Relaxed structures: P-4m2 Si3Ge(110) [diamond structure (100)] on P63/mmc WSe2(0001)

3 cells of Si3Ge(110) on 10 of WSe2(0001), with [1-10] along [1-100]; the film is strained by +4.5% and +0.1% in the plane and −1.9% along its normal. The learned potential PET-MAD placed the film on the substrate, for up to three pairs of terminations. DFT then relaxed up to 6 Å on each side of the interface, with the rest of the substrate held and the rest of the film rigid, and the same atoms of each slab alone.

The interface (Ge27H12Se80Si81W40), relaxed in r2SCAN+rVV10:
240
Lattice="0 5.7146 0 -16.4966 0 0 0 0 64" pbc="T T F"
Se -14.841 0.946 7.031
Se -11.541 0.946 7.031
Se -8.242 0.946 7.031
Se -4.942 0.946 7.031
Se -1.643 0.946 7.031
Se -16.49 3.803 7.031
Se -13.191 3.803 7.031
Se -9.892 3.803 7.031
Se -6.592 3.803 7.031
Se -3.293 3.803 7.031
W -16.493 1.898 8.695
W -13.194 1.898 8.695
W -9.894 1.898 8.695
W -6.595 1.898 8.695
W -3.296 1.898 8.695
W -14.843 4.755 8.695
W -11.544 4.755 8.695
W -8.245 4.755 8.695
W -4.945 4.755 8.695
W -1.646 4.755 8.695
Se -14.843 0.945 10.355
Se -11.544 0.945 10.355
Se -8.245 0.945 10.355
Se -4.945 0.945 10.355
Se -1.646 0.945 10.355
Se -16.493 3.803 10.355
Se -13.193 3.803 10.355
Se -9.894 3.803 10.355
Se -6.595 3.803 10.355
Se -3.296 3.803 10.355
Se -13.197 1.905 13.671
Se -9.898 1.905 13.671
Se -6.599 1.905 13.671
Se -3.299 1.905 13.671
Se 0 1.905 13.671
Se -14.847 4.762 13.671
Se -11.548 4.762 13.671
Se -8.248 4.762 13.671
Se -4.949 4.762 13.671
Se -1.65 4.762 13.671
W -14.847 0.952 15.338
W -11.548 0.952 15.338
W -8.248 0.952 15.338
W -4.949 0.952 15.338
W -1.65 0.952 15.338
W -13.197 3.81 15.338
W -9.898 3.81 15.338
W -6.599 3.81 15.338
W -3.299 3.81 15.338
W 0 3.81 15.338
Se -13.197 1.905 17.004
Se -9.898 1.905 17.004
Se -6.599 1.905 17.004
Se -3.299 1.905 17.004
Se 0 1.905 17.004
Se -14.847 4.762 17.004
Se -11.548 4.762 17.004
Se -8.248 4.762 17.004
Se -4.949 4.762 17.004
Se -1.65 4.762 17.004
Se -14.847 0.952 20.213
Se -11.548 0.952 20.213
Se -8.248 0.952 20.213
Se -4.949 0.952 20.213
Se -1.65 0.952 20.213
Se -13.197 3.81 20.213
Se -9.898 3.81 20.213
Se -6.599 3.81 20.213
Se -3.299 3.81 20.213
Se 0 3.81 20.213
W -13.197 1.905 21.879
W -9.898 1.905 21.879
W -6.599 1.905 21.879
W -3.299 1.905 21.879
W 0 1.905 21.879
W -14.847 4.762 21.879
W -11.548 4.762 21.879
W -8.248 4.762 21.879
W -4.949 4.762 21.879
W -1.65 4.762 21.879
Se -14.847 0.952 23.546
Se -11.548 0.952 23.546
Se -8.248 0.952 23.546
Se -4.949 0.952 23.546
Se -1.65 0.952 23.546
Se -13.197 3.81 23.546
Se -9.898 3.81 23.546
Se -6.599 3.81 23.546
Se -3.299 3.81 23.546
Se 0 3.81 23.546
Se -14.825 2.827 26.869
Se -11.517 2.821 26.857
Se -8.224 2.838 26.875
Se -4.917 2.847 26.907
Se -1.618 2.826 26.878
Se -16.47 5.684 26.877
Se -13.169 5.684 26.857
Se -9.861 5.688 26.867
Se -6.571 5.702 26.876
Se -3.26 5.692 26.914
W -16.467 1.872 28.546
W -13.169 1.875 28.523
W -9.875 1.875 28.536
W -6.595 1.883 28.545
W -14.814 4.736 28.531
W -11.516 4.727 28.516
W -8.218 4.742 28.543
W -3.246 1.898 28.561
W -1.591 4.71 28.56
W -4.942 4.763 28.562
Se -14.805 2.834 30.203
Se -11.529 2.828 30.194
Se -8.248 2.837 30.22
Se -1.591 2.814 30.238
Se -4.944 2.853 30.2
Se -16.44 5.683 30.227
Se -13.154 5.685 30.185
Se -9.883 5.681 30.206
Se -6.598 5.712 30.226
Se -3.243 5.67 30.203
Si -4.965 3.453 32.793
Si -3.15 5.085 32.782
Ge -14.756 1.167 33.341
Ge -9.829 1.65 33.35
Si -1.164 4.146 33.504
Si -6.935 4.404 33.526
Ge -4.047 1.413 33.664
Si -11.561 3.436 33.678
Si -13.027 5.094 33.693
Si -8.194 2.831 34.841
Si -16.401 5.711 34.83
Si -10.98 0.097 34.944
Si -13.613 2.728 34.936
Si -2.56 2.843 34.967
Si -5.527 5.701 34.975
Ge -15.069 4.258 36.249
Si -6.861 1.45 36.289
Si -1.231 1.378 36.285
Ge -9.526 4.284 36.257
Ge -4.043 4.27 36.299
Si -12.296 1.414 36.417
Si -8.158 0.003 37.646
Si -16.43 2.822 37.644
Si -5.459 2.839 37.638
Si -2.63 5.703 37.638
Si -10.92 2.866 37.661
Si -13.673 5.673 37.659
Ge -15.043 1.414 39.015
Ge -9.544 1.414 39.015
Ge -4.046 1.414 39.015
Si -12.294 4.269 38.988
Si -6.795 4.269 38.988
Si -1.296 4.269 38.988
Si -13.636 2.858 40.343
Si -8.137 2.858 40.343
Si -2.638 2.858 40.343
Si -16.451 5.682 40.342
Si -10.952 5.682 40.342
Si -5.453 5.682 40.342
Si -12.294 1.412 41.67
Si -6.795 1.412 41.67
Si -1.296 1.412 41.67
Ge -15.043 4.271 41.697
Ge -9.544 4.271 41.697
Ge -4.046 4.271 41.697
Si -13.636 0.001 43.025
Si -8.137 0.001 43.025
Si -2.638 0.001 43.025
Si -16.451 2.825 43.024
Si -10.952 2.825 43.024
Si -5.453 2.825 43.024
Ge -15.043 1.414 44.379
Ge -9.544 1.414 44.379
Ge -4.046 1.414 44.379
Si -12.294 4.269 44.352
Si -6.795 4.269 44.352
Si -1.296 4.269 44.352
Si -13.636 2.858 45.707
Si -8.137 2.858 45.707
Si -2.638 2.858 45.707
Si -16.451 5.682 45.706
Si -10.952 5.682 45.706
Si -5.453 5.682 45.706
Si -12.294 1.412 47.035
Si -6.795 1.412 47.035
Si -1.296 1.412 47.035
Ge -15.043 4.271 47.062
Ge -9.544 4.271 47.062
Ge -4.046 4.271 47.062
Si -13.636 0.001 48.39
Si -8.137 0.001 48.39
Si -2.638 0.001 48.39
Si -16.451 2.825 48.389
Si -10.952 2.825 48.389
Si -5.453 2.825 48.389
Ge -15.043 1.414 49.744
Ge -9.544 1.414 49.744
Ge -4.046 1.414 49.744
Si -12.294 4.269 49.717
Si -6.795 4.269 49.717
Si -1.296 4.269 49.717
Si -13.631 2.853 51.078
Si -8.132 2.853 51.078
Si -2.633 2.853 51.078
Si -16.451 5.686 51.067
Si -10.952 5.686 51.067
Si -5.453 5.686 51.067
Si -12.292 1.399 52.402
Si -6.793 1.399 52.402
Si -1.294 1.399 52.402
Ge -15.049 4.276 52.425
Ge -9.55 4.276 52.425
Ge -4.051 4.276 52.425
Si -16.443 2.812 53.749
Si -10.944 2.812 53.749
Si -5.445 2.812 53.749
Si -13.642 5.714 53.77
Si -8.143 5.714 53.77
Si -2.644 5.714 53.77
Si -12.339 4.207 55.047
Si -6.84 4.207 55.047
Si -1.341 4.207 55.047
Ge -14.976 1.484 55.105
Ge -9.477 1.484 55.105
Ge -3.978 1.484 55.105
H -11.457 4.978 55.959
H -5.958 4.978 55.959
H -0.459 4.978 55.959
H -15.819 0.675 56.09
H -10.32 0.675 56.09
H -4.822 0.675 56.09
Si -13.65 2.897 56.438
Si -8.151 2.897 56.438
Si -2.652 2.897 56.438
H -12.774 2.073 57.319
H -7.275 2.073 57.319
H -1.776 2.073 57.319
H -14.535 3.729 57.3
H -9.036 3.729 57.3
H -3.538 3.729 57.3

The strained slab of P-4m2 Si3Ge(110) [diamond structure (100)] alone (Ge27H12Si81), relaxed in r2SCAN+rVV10:
120
Lattice="0 5.7146 0 -16.4966 0 0 0 0 38.4" pbc="T T F"
Si -4.912 3.465 6.87
Si -3.215 5.061 6.892
Ge -14.762 1.173 7.478
Ge -9.873 1.651 7.477
Ge -4.064 1.41 7.708
Si -1.34 4.261 7.834
Si -11.618 3.417 7.865
Si -6.768 4.255 7.854
Si -13.016 5.122 7.864
Si -16.375 0.005 9.029
Si -8.258 2.815 9.031
Si -10.99 0.121 9.136
Si -13.643 2.701 9.137
Si -2.617 2.777 9.147
Si -5.512 0.048 9.151
Ge -15.082 4.234 10.446
Ge -9.55 4.303 10.446
Si -1.259 1.35 10.476
Si -6.875 1.471 10.477
Ge -4.066 4.266 10.476
Si -12.316 1.411 10.622
Si -8.166 0.007 11.836
Si -16.465 2.812 11.835
Si -5.481 2.852 11.83
Si -2.653 5.683 11.83
Si -10.936 2.87 11.852
Si -13.695 5.664 11.853
Ge -15.066 1.41 13.206
Ge -9.567 1.41 13.206
Ge -4.068 1.41 13.206
Si -12.316 4.266 13.179
Si -6.817 4.266 13.179
Si -1.318 4.266 13.179
Si -13.658 2.855 14.534
Si -8.159 2.855 14.534
Si -2.66 2.855 14.534
Si -16.473 5.678 14.533
Si -10.974 5.678 14.533
Si -5.475 5.678 14.533
Si -12.316 1.408 15.861
Si -6.817 1.408 15.861
Si -1.318 1.408 15.861
Ge -15.066 4.267 15.888
Ge -9.567 4.267 15.888
Ge -4.068 4.267 15.888
Si -16.473 2.821 17.215
Si -10.974 2.821 17.215
Si -5.475 2.821 17.215
Si -13.658 5.712 17.216
Si -8.159 5.712 17.216
Si -2.66 5.712 17.216
Si -12.316 4.266 18.543
Si -6.817 4.266 18.543
Si -1.318 4.266 18.543
Ge -15.066 1.41 18.57
Ge -9.567 1.41 18.57
Ge -4.068 1.41 18.57
Si -13.658 2.855 19.898
Si -8.159 2.855 19.898
Si -2.66 2.855 19.898
Si -16.473 5.678 19.897
Si -10.974 5.678 19.897
Si -5.475 5.678 19.897
Si -12.316 1.408 21.226
Si -6.817 1.408 21.226
Si -1.318 1.408 21.226
Ge -15.066 4.267 21.253
Ge -9.567 4.267 21.253
Ge -4.068 4.267 21.253
Si -16.473 2.821 22.579
Si -10.974 2.821 22.579
Si -5.475 2.821 22.579
Si -13.658 5.712 22.581
Si -8.159 5.712 22.581
Si -2.66 5.712 22.581
Ge -15.066 1.41 23.935
Ge -9.567 1.41 23.935
Ge -4.068 1.41 23.935
Si -12.316 4.266 23.908
Si -6.817 4.266 23.908
Si -1.318 4.266 23.908
Si -13.653 2.849 25.268
Si -8.154 2.849 25.268
Si -2.655 2.849 25.268
Si -16.473 5.682 25.258
Si -10.974 5.682 25.258
Si -5.475 5.682 25.258
Si -12.314 1.395 26.593
Si -6.815 1.395 26.593
Si -1.317 1.395 26.593
Ge -15.072 4.272 26.616
Ge -9.573 4.272 26.616
Ge -4.074 4.272 26.616
Si -16.465 2.808 27.94
Si -10.966 2.808 27.94
Si -5.468 2.808 27.94
Si -13.664 5.71 27.961
Si -8.165 5.71 27.961
Si -2.666 5.71 27.961
Si -12.361 4.203 29.238
Si -6.862 4.203 29.238
Si -1.363 4.203 29.238
Ge -14.998 1.48 29.296
Ge -9.499 1.48 29.296
Ge -4 1.48 29.296
H -11.479 4.974 30.15
H -5.98 4.974 30.15
H -0.481 4.974 30.15
H -15.842 0.671 30.281
H -10.343 0.671 30.281
H -4.844 0.671 30.281
Si -13.672 2.893 30.629
Si -8.174 2.893 30.629
Si -2.675 2.893 30.629
H -12.796 2.069 31.51
H -7.297 2.069 31.51
H -1.798 2.069 31.51
H -14.557 3.725 31.491
H -9.059 3.725 31.491
H -3.56 3.725 31.491
